Relaxed crystal structures

Ag2Ga2Te3S (C2), relaxed in HSE06+D3:
{"group": "C2", "cell": {"a": 12.804, "b": 6.206, "c": 6.052, "beta": 116.63}, "sites": [["Ag", "4c", 0.1111, 0, 0.8312], ["Ga", "4c", 0.1201, 0.4655, 0.3848], ["Te", "2a", 0, 0.7034, 0], ["Te", "4c", 0.2521, 0.7204, 0.7398], ["S", "2b", 0, 0.27, 0.5]]}

Ag2Ga2Te3Se (C2), relaxed in HSE06+D3:
{"group": "C2", "cell": {"a": 13.05, "b": 6.236, "c": 6.145, "beta": 117.04}, "sites": [["Ag", "4c", 0.1179, 0, 0.8568], ["Ga", "4c", 0.1218, 0.4779, 0.3819], ["Te", "2a", 0, 0.7112, 0], ["Te", "4c", 0.2499, 0.7339, 0.7336], ["Se", "2b", 0, 0.2664, 0.5]]}

Cu2Ga2Te3S (C2), relaxed in HSE06+D3:
{"group": "C2", "cell": {"a": 12.738, "b": 5.809, "c": 5.775, "beta": 116.09}, "sites": [["Cu", "4c", 0.1127, 0, 0.8357], ["Ga", "4c", 0.1198, 0.4563, 0.3865], ["Te", "2a", 0, 0.7275, 0], ["Te", "4c", 0.2497, 0.7217, 0.7635], ["S", "2b", 0, 0.2308, 0.5]]}

Cu2Al2Te3Se (C2), relaxed in HSE06+D3:
{"group": "C2", "cell": {"a": 12.919, "b": 5.862, "c": 5.866, "beta": 116.44}, "sites": [["Cu", "4c", 0.1193, 0, 0.8561], ["Al", "4c", 0.1206, 0.4741, 0.3823], ["Te", "2a", 0, 0.7378, 0], ["Te", "4c", 0.2498, 0.7348, 0.7565], ["Se", "2b", 0, 0.2393, 0.5]]}
